Relaxed point defects in PdSi64 (P-43m)

Each is one defect in a periodic cell, named by the atoms that it adds and removes. Nearby atoms may have rearranged, and its site needn't be the most stable one. Unless it was free, the lattice is the bulk crystal's, which may come from another functional.

One interstitial Zn atom (Pd2Si128Zn), relaxed in r2SCAN:
131
Lattice="10.9106 10.9106 0 10.9106 0 -10.9106 0 10.9106 -10.9106" pbc="T T T"
Si 17.726 17.718 -20.46
Si 12.32 12.321 -20.396
Si 15.01 15.018 -20.448
Si 20.405 20.397 -20.395
Si 10.909 10.906 -19.073
Si 13.676 13.664 -19.06
Si 16.37 16.368 -19.093
Si 19.058 19.057 -19.058
Si 12.267 9.545 -17.715
Si 9.549 12.279 -17.729
Si 15.011 12.268 -17.71
Si 12.276 15.007 -17.72
Si 17.731 15.014 -17.718
Si 15.004 17.728 -17.73
Si 20.465 17.721 -17.72
Si 17.725 20.46 -17.716
Si 10.912 8.184 -16.367
Si 8.19 10.912 -16.373
Si 13.638 10.909 -16.366
Si 10.915 13.635 -16.368
Si 16.369 13.64 -16.369
Si 13.644 16.365 -16.369
Si 19.094 16.366 -16.368
Si 16.367 19.091 -16.371
Si 12.274 6.813 -15.009
Si 9.559 9.55 -15.014
Si 15.014 9.551 -15.011
Si 6.822 12.277 -15.024
Si 12.28 12.276 -15.003
Si 17.723 12.27 -15.012
Si 9.557 15.012 -15.012
Si 15.007 15.001 -15.003
Si 20.462 15.01 -15.01
Si 12.273 17.717 -15.01
Si 17.727 17.719 -15.012
Si 15.007 20.453 -15.022
Si 8.221 8.149 -13.689
Si 13.684 8.143 -13.677
Si 5.46 10.91 -13.682
Si 10.916 10.91 -13.657
Si 8.152 13.678 -13.675
Si 19.053 13.679 -13.679
Si 13.677 19.051 -13.673
Si 10.911 5.457 -13.641
Si 16.368 10.912 -13.64
Si 13.642 13.639 -13.641
Si 10.913 16.366 -13.637
Si 16.367 16.364 -13.642
Si 12.271 4.103 -12.269
Si 9.552 6.812 -12.271
Si 15.015 6.809 -12.267
Si 6.859 9.502 -12.315
Si 12.34 9.485 -12.331
Si 17.729 9.543 -12.277
Si 4.051 12.326 -12.328
Si 9.507 12.338 -12.323
Si 15.006 12.277 -12.276
Si 20.398 12.335 -12.33
Si 6.825 15.028 -12.27
Si 12.28 15.006 -12.276
Si 17.722 15.012 -12.269
Si 9.549 17.728 -12.276
Si 15.006 17.704 -12.265
Si 12.322 20.391 -12.326
Si 10.909 2.745 -10.916
Si 8.185 5.455 -10.913
Si 13.642 5.457 -10.91
Si 5.455 8.15 -10.909
Si 10.916 8.166 -10.918
Si 16.37 8.183 -10.909
Si 2.72 10.905 -10.918
Zn 5.445 10.927 -10.894
Si 8.196 10.916 -10.916
Pd 10.935 10.911 -10.916
Si 13.663 10.911 -10.912
Si 19.072 10.911 -10.913
Si 16.367 13.639 -10.911
Si 5.465 13.676 -10.911
Si 10.917 13.666 -10.911
Si 8.193 16.372 -10.91
Si 13.633 16.362 -10.909
Si 10.909 19.069 -10.911
Si 15.012 15.012 -9.55
Si 9.547 4.093 -9.542
Si 6.818 6.801 -9.539
Si 12.278 6.817 -9.543
Si 4.049 9.492 -9.492
Si 9.508 9.498 -9.485
Si 15.009 9.545 -9.541
Si 6.873 12.325 -9.491
Si 12.332 12.335 -9.484
Si 17.729 12.278 -9.542
Si 9.564 15.022 -9.541
Si 12.261 17.711 -9.542
Si 8.182 2.73 -8.184
Si 5.453 5.456 -8.183
Si 10.915 5.453 -8.184
Si 8.154 8.153 -8.151
Si 13.64 8.184 -8.186
Si 5.461 10.908 -8.159
Si 10.916 10.918 -8.162
Si 16.37 10.91 -8.182
Si 10.913 16.366 -8.184
Si 2.669 8.132 -8.146
Si 8.239 13.699 -8.144
Si 13.68 13.674 -8.148
Si 6.821 4.096 -6.818
Si 4.093 6.812 -6.811
Si 9.556 6.812 -6.811
Si 6.82 9.545 -6.799
Si 12.277 9.543 -6.817
Si 9.557 12.278 -6.807
Si 15.014 12.268 -6.808
Si 12.274 15.011 -6.811
Si 5.457 2.73 -5.462
Si 2.731 5.459 -5.458
Si 8.185 5.458 -5.457
Si 5.454 8.182 -5.458
Si 10.914 8.184 -5.455
Si 8.188 10.914 -5.457
Si 13.637 10.911 -5.46
Si 10.913 13.64 -5.458
Si 4.102 4.105 -4.102
Si 6.822 6.82 -4.093
Si 9.547 9.545 -4.093
Si 12.266 12.271 -4.104
Si 2.688 2.772 -2.781
Si 5.459 5.461 -2.73
Si 8.185 8.184 -2.73
Si 10.908 10.912 -2.746
Pd 10.896 10.905 -0.008

One interstitial F atom (FPdSi64, charge +1), loosely relaxed in r2SCAN:
66
Lattice="10.9106 0 0 0 10.9106 0 0 0 10.9106" pbc="T T T"
Si 5.428 2.717 0.002
Si 8.187 5.42 0.026
Si 2.762 5.513 0.029
Si 0 8.142 0.011
Si 5.442 8.168 0.02
Si 2.743 10.857 0.007
Si 8.13 10.904 0.017
Si 0.191 2.943 0.28
Si 6.802 1.393 1.379
Si 4.096 4.113 1.361
Si 1.368 6.833 1.408
Si 6.805 6.794 1.364
Si 4.093 9.527 1.396
Si 9.55 9.53 1.388
Si 1.395 1.263 1.487
Si 9.556 4.19 1.531
Si 5.438 0.015 2.73
Si 2.694 2.796 2.722
Si 5.445 5.457 2.75
Si 8.15 8.176 2.724
Si 8.175 2.731 2.763
Si 0.002 5.544 2.831
Si 2.72 8.19 2.771
Si 10.88 10.866 2.832
Si 4.016 1.365 4.05
Si 9.508 1.358 4.132
Si 1.329 4.108 4.13
Si 6.794 4.093 4.112
Si 4.071 6.808 4.119
Si 9.508 6.872 4.141
Si 6.791 9.542 4.081
Si 1.344 9.513 4.167
Si 5.348 2.741 5.396
Si 2.705 0.009 5.468
Si 10.882 2.724 5.467
Si 2.707 5.446 5.485
Si 8.162 5.469 5.467
Si 5.443 8.178 5.458
Si 10.875 8.175 5.519
Si 8.142 10.886 5.459
Si 6.641 1.305 6.697
Si 1.35 1.388 6.825
Si 4.065 4.092 6.846
Si 9.507 4.081 6.817
Si 1.305 6.768 6.849
Si 6.792 6.817 6.837
Si 4.064 9.536 6.81
Si 9.498 9.537 6.85
Si 7.945 2.733 7.966
Si 2.724 8.134 8.137
Si 0.013 10.895 8.139
Si 2.718 2.718 8.212
Si 5.446 5.446 8.203
Si 10.871 5.405 8.238
Si 8.161 8.161 8.211
Si 5.407 10.88 8.194
Si 9.168 1.203 9.204
Si 4.094 6.839 9.542
Si 1.39 9.459 9.527
Si 4.066 1.346 9.565
Si 1.429 4.132 9.597
Si 6.795 4.069 9.554
Si 9.522 6.799 9.578
Si 6.786 9.522 9.558
F 9.695 2.745 10.018
Pd 0.006 0.263 10.655

One interstitial F atom (FPdSi64, atomic moments summing to 0.3 μB), loosely relaxed in r2SCAN:
66
Lattice="10.9106 0 0 0 10.9106 0 0 0 10.9106" pbc="T T T"
Si 5.434 2.727 0.01
Si 8.191 5.417 0.02
Si 2.754 5.51 0.036
Si 5.453 8.161 0.015
Si 10.905 8.162 0.029
Si 2.766 10.866 0.014
Si 8.136 10.907 0.042
Si 0.187 2.903 0.242
Si 1.403 1.282 1.445
Si 6.798 1.387 1.388
Si 4.084 4.106 1.375
Si 1.363 6.835 1.413
Si 6.806 6.785 1.362
Si 4.109 9.524 1.397
Si 9.52 9.522 1.426
Si 9.556 4.155 1.49
Si 5.442 0.012 2.741
Si 2.702 2.761 2.734
Si 5.448 5.455 2.745
Si 8.144 8.152 2.74
Si 8.179 2.729 2.76
Si 10.907 5.516 2.807
Si 2.727 8.19 2.771
Si 10.899 10.873 2.806
Si 4.023 1.356 4.077
Si 9.523 1.355 4.122
Si 1.333 4.097 4.124
Si 6.798 4.096 4.111
Si 4.078 6.808 4.123
Si 9.511 6.848 4.132
Si 6.795 9.539 4.094
Si 1.348 9.522 4.159
Si 5.361 2.742 5.398
Si 2.701 0.006 5.487
Si 10.882 2.726 5.475
Si 2.706 5.446 5.482
Si 8.165 5.47 5.471
Si 5.441 8.182 5.473
Si 10.877 8.167 5.494
Si 8.158 10.888 5.459
Si 6.659 1.322 6.692
Si 1.339 1.382 6.844
Si 4.067 4.092 6.844
Si 9.505 4.096 6.818
Si 1.309 6.782 6.841
Si 6.798 6.823 6.845
Si 4.061 9.541 6.831
Si 9.515 9.53 6.839
Si 7.939 2.761 7.956
Si 2.718 2.725 8.214
Si 10.884 5.417 8.228
Si 5.435 5.46 8.205
Si 2.707 8.148 8.159
Si 8.17 8.172 8.217
Si 5.428 10.891 8.193
Si 10.901 10.894 8.158
Si 9.117 1.175 9.17
Si 6.786 4.084 9.548
Si 1.382 9.505 9.549
Si 4.081 1.354 9.564
Si 1.427 4.142 9.598
Si 4.08 6.841 9.554
Si 9.533 6.805 9.581
Si 6.799 9.541 9.573
F 9.766 2.766 9.87
Pd 10.754 0.211 10.729

One interstitial F atom (FPd2Si128, charge -1), loosely relaxed in r2SCAN:
131
Lattice="10.9106 10.9106 0 10.9106 0 -10.9106 0 10.9106 -10.9106" pbc="T T T"
Si 15.011 15.012 -20.491
Si 17.723 17.717 -20.458
Si 12.343 12.335 -20.386
Si 20.409 20.409 -20.394
Si 10.913 10.914 -19.077
Si 16.359 16.365 -19.093
Si 19.062 19.059 -19.07
Si 13.695 13.699 -19.031
Si 12.273 9.542 -17.725
Si 15.01 12.234 -17.716
Si 9.54 12.272 -17.727
Si 12.221 15.006 -17.721
F 14.964 15.02 -17.724
Si 17.75 15.004 -17.728
Si 20.462 17.726 -17.719
Si 15.005 17.766 -17.733
Si 17.729 20.46 -17.721
Si 10.911 8.183 -16.368
Si 8.182 10.911 -16.371
Si 13.637 10.896 -16.365
Si 10.89 13.636 -16.365
Si 16.355 13.645 -16.372
Si 13.666 16.333 -16.401
Si 19.101 16.365 -16.37
Si 16.365 19.108 -16.369
Si 12.271 6.81 -15.007
Si 9.542 9.543 -15.004
Si 15.011 9.549 -15.003
Si 6.81 12.27 -15.009
Si 12.279 12.28 -15.005
Si 17.716 12.275 -15.018
Si 9.55 15.012 -15.002
Si 15.004 14.999 -14.963
Si 20.461 15.012 -15.006
Si 12.293 17.699 -15.029
Si 17.726 17.728 -15.004
Si 15.011 20.461 -15.004
Si 13.68 8.144 -13.674
Si 10.909 10.912 -13.66
Si 8.143 13.68 -13.676
Si 19.054 13.667 -13.68
Si 13.669 19.047 -13.683
Si 10.91 5.452 -13.637
Si 8.179 8.182 -13.641
Si 5.45 10.913 -13.638
Si 16.374 10.914 -13.641
Si 13.638 13.638 -13.626
Si 10.919 16.375 -13.645
Si 16.366 16.366 -13.626
Si 12.275 4.093 -12.276
Si 9.542 6.816 -12.276
Si 15.013 6.816 -12.267
Si 6.812 9.543 -12.276
Si 12.335 9.488 -12.326
Si 17.727 9.544 -12.278
Si 4.093 12.276 -12.276
Si 9.487 12.334 -12.323
Si 15.004 12.273 -12.275
Si 20.404 12.339 -12.324
Si 6.816 15.012 -12.267
Si 12.274 15.004 -12.275
Si 17.727 15.01 -12.268
Si 9.55 17.725 -12.28
Si 15.012 17.725 -12.266
Si 12.344 20.398 -12.33
Si 10.914 2.743 -10.91
Si 8.183 5.451 -10.91
Si 13.639 5.455 -10.923
Si 5.452 8.183 -10.907
Si 10.913 8.16 -10.911
Si 16.377 8.184 -10.91
Pd 0.014 10.915 -10.913
Si 2.745 10.909 -10.915
Si 8.156 10.915 -10.911
Pd 10.913 10.909 -10.918
Si 13.664 10.91 -10.913
Si 19.078 10.912 -10.917
Si 5.453 13.641 -10.923
Si 16.367 13.637 -10.912
Si 10.909 13.664 -10.911
Si 8.187 16.375 -10.913
Si 13.636 16.367 -10.911
Si 10.913 19.079 -10.918
Si 9.543 4.093 -9.546
Si 6.814 6.811 -9.548
Si 12.281 6.813 -9.538
Si 4.094 9.544 -9.544
Si 9.494 9.497 -9.486
Si 15.006 9.545 -9.546
Si 6.812 12.284 -9.537
Si 12.328 12.326 -9.487
Si 17.73 12.276 -9.544
Si 9.543 15.005 -9.544
Si 15.01 15.01 -9.55
Si 12.276 17.729 -9.543
Si 8.182 2.728 -8.185
Si 5.455 5.456 -8.183
Si 10.893 5.457 -8.185
Si 2.726 8.185 -8.186
Si 13.64 8.197 -8.185
Si 5.455 10.899 -8.181
Si 10.91 10.913 -8.155
Si 16.369 10.91 -8.184
Si 8.189 13.644 -8.18
Si 10.909 16.368 -8.184
Si 8.151 8.15 -8.145
Si 13.673 13.671 -8.149
Si 6.822 4.092 -6.817
Si 4.091 6.823 -6.819
Si 9.553 6.818 -6.808
Si 12.275 9.543 -6.815
Si 6.818 9.551 -6.81
Si 9.542 12.277 -6.816
Si 15.011 12.268 -6.809
Si 12.27 15.01 -6.81
Si 5.455 2.731 -5.457
Si 2.729 5.456 -5.457
Si 8.184 5.458 -5.455
Si 5.457 8.185 -5.456
Si 13.637 10.91 -5.454
Si 10.909 13.638 -5.455
Si 10.919 8.177 -5.445
Si 8.185 10.911 -5.449
Si 4.092 4.093 -4.088
Si 6.822 6.821 -4.089
Si 9.549 9.542 -4.097
Si 12.276 12.277 -4.091
Si 2.727 2.728 -2.729
Si 5.458 5.458 -2.729
Si 8.188 8.186 -2.729
Si 10.91 10.909 -2.744

One interstitial N atom (NPdSi64, charge -3), loosely relaxed in r2SCAN:
66
Lattice="10.9106 0 0 0 10.9106 0 0 0 10.9106" pbc="T T T"
Pd 0.072 0.029 0.027
Si 2.715 0.03 0.028
Si 0.006 2.73 0.013
Si 8.159 5.499 0.026
Si 5.473 8.169 0.019
Si 4.101 4.096 1.247
Si 9.536 4.105 1.334
Si 4.089 9.557 1.335
Si 6.821 1.369 1.369
Si 6.699 6.726 1.447
Si 1.379 6.813 1.37
Si 9.495 9.491 1.437
Si 1.465 1.515 1.513
Si 0.004 0.015 2.728
Si 8.229 2.716 2.714
Si 10.868 5.466 2.71
Si 8.114 8.123 2.731
Si 2.722 8.232 2.714
Si 5.471 10.874 2.715
Si 3.024 3.034 3.032
Si 5.231 5.237 2.957
Si 4.1 1.251 4.094
Si 9.535 1.336 4.103
Si 1.229 4.1 4.098
N 4.114 4.11 4.105
Si 6.935 4.089 4.09
Si 9.547 6.848 4.092
Si 4.097 6.959 4.091
Si 1.331 9.55 4.088
Si 6.85 9.561 4.104
Si 5.24 2.949 5.245
Si 2.991 5.207 5.205
Si 8.16 0.025 5.496
Si 10.867 2.711 5.464
Si 8.232 5.462 5.458
Si 0.036 8.149 5.471
Si 5.476 8.234 5.464
Si 2.723 10.865 5.459
Si 6.704 1.447 6.727
Si 1.47 6.68 6.679
Si 1.378 1.371 6.812
Si 9.545 4.094 6.844
Si 6.817 6.813 6.812
Si 4.098 9.549 6.847
Si 9.558 9.539 6.804
Si 4.097 4.093 6.956
Si 8.115 2.734 8.124
Si 0.033 5.472 8.146
Si 2.733 8.098 8.095
Si 5.473 0.021 8.167
Si 2.722 2.714 8.23
Si 5.474 5.466 8.233
Si 8.191 8.181 8.179
Si 0.016 10.902 8.17
Si 9.496 1.439 9.49
Si 1.331 4.09 9.545
Si 4.096 6.849 9.547
Si 9.555 6.804 9.537
Si 1.454 9.486 9.487
Si 6.809 9.547 9.545
Si 4.09 1.338 9.556
Si 6.85 4.107 9.56
Si 5.474 2.717 10.872
Si 2.722 5.46 10.862
Si 0.014 8.169 10.901
Si 8.183 10.908 10.906

One interstitial N atom (NPdSi64, charge -1), loosely relaxed in r2SCAN:
66
Lattice="10.9106 0 0 0 10.9106 0 0 0 10.9106" pbc="T T T"
Pd 0.397 0.207 0.173
Si 2.756 0.375 0.347
Si 6.844 1.358 1.336
Si 9.48 4.125 1.28
Si 4.297 4.223 1.315
Si 1.372 6.814 1.327
Si 6.82 6.898 1.341
Si 9.521 9.474 1.313
Si 4.069 9.606 1.376
N 2.546 1.633 1.585
Si 0.836 1.94 1.915
Si 0.027 5.391 2.639
Si 3.241 2.734 2.712
Si 8.208 2.715 2.694
Si 5.552 5.54 2.74
Si 2.733 8.184 2.697
Si 8.218 8.154 2.719
Si 10.811 10.844 2.736
Si 5.528 10.876 2.726
Si 1.371 3.828 3.807
Si 9.617 6.778 4.044
Si 1.373 9.563 4.049
Si 9.481 1.301 4.102
Si 6.869 4.097 4.077
Si 4.069 6.804 4.081
Si 6.843 9.502 4.086
Si 4.293 1.334 4.199
Si 2.68 5.366 5.345
Si 2.753 0.009 5.422
Si 0.027 2.659 5.372
Si 8.239 5.451 5.428
Si 0.034 8.171 5.414
Si 5.443 8.165 5.43
Si 5.548 2.759 5.517
Si 8.118 10.893 5.474
Si 1.37 1.346 6.795
Si 4.069 4.103 6.784
Si 9.616 4.066 6.755
Si 1.397 6.797 6.776
Si 6.819 6.798 6.776
Si 9.518 9.51 6.751
Si 4.101 9.556 6.8
Si 6.82 1.363 6.874
Si 8.217 2.741 8.131
Si 0.035 5.434 8.15
Si 5.443 5.453 8.145
Si 8.169 8.164 8.142
Si 10.891 10.853 8.092
Si 5.418 0.013 8.207
Si 2.732 2.717 8.161
Si 2.751 8.187 8.163
Si 9.516 1.334 9.452
Si 1.374 4.069 9.543
Si 6.843 4.109 9.48
Si 4.099 6.824 9.534
Si 9.518 6.773 9.487
Si 1.316 9.519 9.501
Si 6.799 9.534 9.512
Si 4.073 1.398 9.581
Si 10.805 2.759 10.82
Si 10.891 8.108 10.834
Si 5.528 2.75 10.855
Si 2.755 5.442 10.899
Si 8.118 5.497 10.872
Si 5.416 8.231 10.903
Si 8.174 10.884 10.864

One interstitial N atom (NPdSi64, charge +1), loosely relaxed in r2SCAN:
66
Lattice="10.9106 0 0 0 10.9106 0 0 0 10.9106" pbc="T T T"
Si 10.875 2.712 0.048
Si 8.091 5.397 0.043
Si 5.415 8.188 0.027
Si 8.134 0.019 0.081
Si 2.695 5.46 0.067
Si 10.829 8.132 0.128
Si 3.04 0.387 0.261
Si 5.451 2.722 0.435
Si 9.508 4.083 1.403
Si 1.327 6.795 1.449
Si 6.781 6.828 1.395
Si 4.083 9.547 1.414
Si 9.493 9.561 1.437
Si 1.345 1.449 1.468
Si 4.036 4.198 1.537
Si 6.897 1.342 1.596
Si 0.003 0.005 2.746
Si 10.858 5.434 2.782
Si 5.451 5.513 2.823
Si 2.702 8.187 2.757
Si 8.142 8.169 2.778
Si 5.44 10.866 2.829
Si 8.243 2.743 2.857
Si 2.682 2.786 2.856
Si 4.06 1.357 4.135
Si 9.589 1.352 4.149
Si 9.499 6.803 4.141
Si 4.061 6.852 4.137
Si 1.326 9.532 4.107
Si 1.288 4.103 4.187
Si 6.804 4.104 4.151
Si 6.775 9.495 4.169
Si 8.198 10.882 5.428
Si 5.447 2.705 5.476
Si 10.836 2.749 5.548
Si 2.69 5.467 5.453
Si 8.139 5.46 5.533
Si 5.416 8.139 5.531
Si 10.896 8.15 5.474
Si 2.683 10.892 5.459
Si 1.258 1.304 6.792
Si 6.867 1.338 6.773
Si 4.06 4.1 6.777
Si 1.322 6.77 6.838
Si 4.029 9.517 6.821
Si 9.457 9.455 6.797
Si 9.473 4.098 6.921
Si 6.746 6.77 6.918
Si 5.548 10.816 8.049
Si 2.606 2.835 8.123
Si 8.097 2.713 8.248
Si 10.869 5.457 8.249
Si 2.701 8.109 8.178
Si 8.12 8.156 8.247
Si 10.689 10.854 8.197
Si 5.373 5.384 8.262
Pd 2.045 0.467 9.017
Si 4.194 1.426 9.098
Si 1.142 9.289 9.444
Si 9.462 1.374 9.611
Si 1.314 4.11 9.628
Si 4.047 6.802 9.601
Si 9.472 6.788 9.607
Si 6.791 9.563 9.606
Si 6.661 3.967 9.658
N 4.37 1.477 10.81

One interstitial N atom (NPdSi64, charge -2, atomic moments summing to 0.5 μB), loosely relaxed in r2SCAN:
66
Lattice="10.9106 0 0 0 10.9106 0 0 0 10.9106" pbc="T T T"
Si 2.718 0.032 0.029
Si 0.025 2.72 0.02
Si 8.168 5.464 0.018
Si 5.438 8.165 0.018
Pd 0.12 0.034 0.107
Si 4.102 4.102 1.212
Si 9.553 4.09 1.338
Si 4.08 9.565 1.346
Si 6.814 1.371 1.365
Si 1.37 6.817 1.364
Si 6.749 6.762 1.407
Si 9.472 9.488 1.414
Si 1.495 1.53 1.526
Si 0.013 0.021 2.727
Si 8.237 2.704 2.704
Si 10.878 5.464 2.712
Si 2.711 8.233 2.709
Si 5.463 10.889 2.717
Si 8.117 8.128 2.773
Si 3.036 3.045 3.015
Si 5.22 5.225 2.986
Si 4.095 1.268 4.106
Si 9.54 1.332 4.1
Si 1.247 4.099 4.104
N 4.16 4.141 4.075
Si 6.977 4.087 4.09
Si 9.56 6.838 4.106
Si 4.09 6.978 4.097
Si 1.329 9.548 4.087
Si 6.834 9.576 4.111
Si 5.259 2.959 5.237
Si 2.968 5.25 5.226
Si 8.161 0.029 5.493
Si 10.872 2.709 5.463
Si 8.243 5.461 5.475
Si 0.037 8.152 5.473
Si 5.472 8.241 5.471
Si 2.712 10.87 5.457
Si 6.716 1.442 6.735
Si 1.464 6.695 6.694
Si 1.367 1.364 6.813
Si 9.553 4.085 6.849
Si 6.811 6.81 6.808
Si 9.546 9.53 6.799
Si 4.086 9.554 6.843
Si 4.083 4.085 6.938
Si 8.135 2.719 8.135
Si 0.032 5.465 8.149
Si 2.729 8.113 8.104
Si 5.463 0.021 8.163
Si 2.715 2.708 8.222
Si 5.468 5.458 8.217
Si 8.179 8.175 8.177
Si 0.001 10.891 8.163
Si 4.081 1.335 9.549
Si 9.505 1.404 9.508
Si 1.329 4.083 9.539
Si 6.846 4.094 9.543
Si 4.086 6.838 9.532
Si 9.545 6.802 9.53
Si 1.428 9.492 9.487
Si 6.797 9.538 9.538
Si 5.475 2.71 10.859
Si 2.707 5.466 10.851
Si 10.904 8.163 10.899
Si 8.157 10.895 10.904

One interstitial N atom (NPdSi64, atomic moments summing to 0.4 μB), loosely relaxed in r2SCAN:
66
Lattice="10.9106 0 0 0 10.9106 0 0 0 10.9106" pbc="T T T"
Si 10.886 2.701 0.036
Si 8.076 5.372 0.043
Si 5.419 8.186 0.027
Si 8.136 0.016 0.079
Si 2.694 5.457 0.064
Si 10.791 8.097 0.125
Si 3.048 0.378 0.235
Si 5.452 2.726 0.429
Si 9.516 4.078 1.393
Si 1.323 6.796 1.444
Si 6.783 6.821 1.396
Si 4.092 9.561 1.408
Si 9.491 9.552 1.439
Si 1.356 1.434 1.457
Si 4.036 4.197 1.541
Si 6.9 1.345 1.59
Si 0.003 0.007 2.742
Si 2.701 8.205 2.739
Si 8.243 2.747 2.846
Si 10.868 5.424 2.78
Si 5.445 5.516 2.826
Si 8.138 8.167 2.784
Si 5.446 10.876 2.825
Si 2.679 2.781 2.854
Si 4.059 1.357 4.139
Si 9.581 1.352 4.146
Si 9.505 6.797 4.141
Si 4.048 6.864 4.122
Si 1.329 9.539 4.11
Si 1.288 4.091 4.194
Si 6.806 4.105 4.152
Si 6.767 9.496 4.174
Si 2.682 5.486 5.437
Si 8.193 10.881 5.428
Si 5.442 2.717 5.483
Si 8.141 5.459 5.538
Si 5.404 8.137 5.531
Si 10.897 8.153 5.476
Si 2.686 10.898 5.471
Si 10.836 2.729 5.555
Si 1.289 1.332 6.813
Si 6.862 1.338 6.779
Si 4.064 4.149 6.769
Si 1.327 6.78 6.845
Si 4.028 9.514 6.837
Si 9.474 9.477 6.802
Si 9.478 4.094 6.923
Si 6.753 6.784 6.92
Si 2.639 2.856 8.085
Si 5.538 10.821 8.053
Si 8.094 2.713 8.25
Si 2.685 8.116 8.203
Si 8.134 8.165 8.242
Si 10.706 10.83 8.216
Si 5.391 5.396 8.262
Si 10.873 5.457 8.252
Pd 2.009 0.446 9.035
Si 4.158 1.418 9.08
Si 1.145 9.268 9.523
Si 9.464 1.365 9.601
Si 1.331 4.099 9.609
Si 4.049 6.801 9.6
Si 9.45 6.766 9.612
Si 6.791 9.563 9.599
Si 6.655 3.961 9.663
N 4.367 1.492 10.792

One interstitial Fe atom (FePdSi64, charge +2, atomic moments summing to 3.4 μB), loosely relaxed in r2SCAN:
66
Lattice="10.9106 0 0 0 10.9106 0 0 0 10.9106" pbc="T T T"
Si 0.005 2.753 0.021
Si 8.175 5.45 0.005
Fe 4.015 1.368 1.372
Si 6.806 1.375 1.374
Si 9.53 4.093 1.373
Si 4.11 4.16 1.358
Si 1.354 6.827 1.365
Si 6.827 6.824 1.361
Si 4.085 9.52 1.353
Si 9.507 9.549 1.381
Si 1.422 1.472 1.469
Si 0.008 0.024 2.747
Si 8.163 2.743 2.741
Si 5.476 5.481 2.742
Si 10.897 5.464 2.719
Si 2.709 8.19 2.734
Si 8.193 8.162 2.732
Si 2.792 2.828 2.822
Si 5.459 10.892 2.774
Si 9.531 1.374 4.09
Si 1.325 4.13 4.129
Si 6.814 4.107 4.104
Si 4.08 6.824 4.088
Si 9.553 6.817 4.107
Si 1.346 9.55 4.09
Si 6.849 9.511 4.105
Si 4.109 1.361 4.156
Si 8.177 0.007 5.449
Si 5.448 8.175 5.446
Si 5.474 2.746 5.477
Si 10.897 2.721 5.462
Si 2.728 5.462 5.459
Si 8.181 5.461 5.454
Si 10.909 8.184 5.457
Si 2.701 10.904 5.459
Si 1.355 1.365 6.827
Si 6.826 1.365 6.82
Si 4.078 4.089 6.823
Si 9.553 4.112 6.81
Si 1.357 6.813 6.81
Si 6.81 6.812 6.811
Si 9.521 9.526 6.804
Si 4.105 9.565 6.793
Si 2.812 8.12 8.116
Si 10.882 10.899 8.147
Si 2.71 2.734 8.19
Si 8.188 2.743 8.154
Si 5.445 5.448 8.172
Si 10.909 5.459 8.18
Si 8.167 8.169 8.169
Si 5.47 10.903 8.175
Si 1.358 9.389 9.392
Si 4.086 1.353 9.521
Si 9.497 1.392 9.54
Si 1.345 4.093 9.546
Si 6.845 4.109 9.509
Si 9.52 6.803 9.525
Si 6.811 9.53 9.528
Si 4.105 6.796 9.563
Pd 0.26 0.006 10.878
Si 5.459 2.776 10.892
Si 2.7 5.461 10.901
Si 10.884 8.146 10.895
Si 5.469 8.178 10.9
Si 2.72 10.851 10.85
Si 8.128 10.905 10.899

One interstitial Fe atom (FePdSi64, charge +4), loosely relaxed in r2SCAN:
66
Lattice="10.9106 0 0 0 10.9106 0 0 0 10.9106" pbc="T T T"
Si 0.008 2.765 0.012
Si 8.171 5.452 0.009
Si 4.121 4.1 1.33
Fe 3.978 1.407 1.422
Si 6.82 1.368 1.372
Si 9.534 4.093 1.373
Si 1.377 6.811 1.367
Si 6.805 6.814 1.352
Si 4.072 9.536 1.359
Si 9.511 9.535 1.367
Si 1.451 1.466 1.471
Si 10.905 5.476 2.726
Si 2.719 8.198 2.749
Si 8.181 8.16 2.732
Si 5.492 10.901 2.748
Si 0.014 0.015 2.757
Si 2.771 2.842 2.831
Si 8.181 2.756 2.754
Si 5.467 5.46 2.752
Si 4.119 1.33 4.097
Si 9.539 1.371 4.09
Si 1.335 4.134 4.14
Si 6.826 4.105 4.104
Si 4.089 6.819 4.089
Si 9.547 6.814 4.101
Si 1.339 9.536 4.094
Si 6.837 9.507 4.096
Si 2.701 10.905 5.44
Si 8.176 0.016 5.454
Si 10.905 2.724 5.479
Si 5.46 2.757 5.451
Si 2.737 5.48 5.477
Si 8.185 5.473 5.459
Si 5.465 8.175 5.454
Si 10.902 8.189 5.46
Si 1.378 1.363 6.821
Si 6.802 1.355 6.81
Si 4.089 4.093 6.819
Si 9.545 4.107 6.804
Si 1.336 6.811 6.809
Si 6.82 6.812 6.816
Si 9.518 9.52 6.802
Si 4.103 9.557 6.783
Si 8.164 2.757 8.144
Si 2.8 8.129 8.12
Si 10.892 0.009 8.15
Si 2.722 2.754 8.194
Si 5.462 5.458 8.175
Si 10.9 5.464 8.181
Si 8.181 8.175 8.177
Si 5.457 10.903 8.185
Si 1.336 9.376 9.401
Si 4.074 1.355 9.533
Si 9.481 1.387 9.522
Si 1.337 4.092 9.532
Si 6.823 4.095 9.519
Si 9.514 6.79 9.525
Si 6.81 9.518 9.516
Si 4.1 6.787 9.557
Pd 0.258 0.049 10.878
Si 5.485 2.741 10.898
Si 2.7 5.442 10.9
Si 10.896 8.134 10.909
Si 5.455 8.195 10.901
Si 2.721 10.892 10.88
Si 8.132 10.898 10.889
